Crystal record: CuAg2SnTe4 (I-42m)

This crystal was modelled from MgAg2SnTe4 (I-42m; itself a constructed crystal) by replacing Mg by Cu.

How was it computed?
Our DFT code relaxed the cell in r2SCAN, with our DFT code's soft PAW datasets, plane waves to 500 eV, Gaussian smearing of 0.1 eV. A copy was also relaxed with PBEsol (our DFT code) and the machine-learned potential SevenNet-l3i5.

Computing times, on virtual CPUs of a shared Intel Xeon server
Method | k-points | One run
r2SCAN (our DFT code) | 8×8×8 | 3.1 min on 2 CPUs
r2SCAN (VASP) | 8×8×8 | not given
PBEsol (our DFT code) | 8×8×8 | 3.9 min on 1 CPU
MS0 (VASP) | 8×8×8 | not given
r2SCAN (our DFT code, second run) | 8×8×8 | 7 min on 2 CPUs
HSE06 (our DFT code) | 8×8×8 | 2.9 min on 16 CPUs
SevenNet-l3i5 | n/a | under 1 s on 1 CPU
One run is the wall time to compute the 8-atom cell from scratch, at fixed geometry with those k-points, plus any analysis of its bands, orbitals and charges, which differs between methods.

The density of states is a broadened average over interpolated bands, and can be 20% or more from the value at the Fermi level itself.

What does the calculation predict?
Formation energy (eV/atom): r2SCAN gives −0.143, PBEsol gives −0.064, SevenNet-l3i5 gives −0.126
Volume per atom (Å³): r2SCAN gives 30.89, PBEsol gives 29.89, SevenNet-l3i5 gives 32.04
Bulk modulus (GPa): SevenNet-l3i5 gives 38
Density of states at E_F (states/eV per atom): r2SCAN gives 0.48, PBEsol gives 0.45

It has no band gap in r2SCAN. It has none in HSE06 either.

What is known of its stability?
At 0 K, SevenNet-l3i5 finds no imaginary vibration in a supercell of 64 atoms.

Where are the atoms?
The crystal is tetragonal (I-42m). Its primitive cell in JSON:
{"lattice_angstrom": [[-3.0729, 3.0729, 6.5419], [3.0729, -3.0729, 6.5419], [3.0729, 3.0729, -6.5419]], "species": ["Cu", "Ag", "Ag", "Sn", "Te", "Te", "Te", "Te"], "fractional": [[0.0, 0.0, 0.0], [0.25, 0.75, 0.5], [0.75, 0.25, 0.5], [0.5, 0.5, 0.0], [0.1122, 0.6464, 0.0], [0.3536, 0.3536, 0.4658], [0.6464, 0.1122, 0.0], [0.8878, 0.8878, 0.5342]]}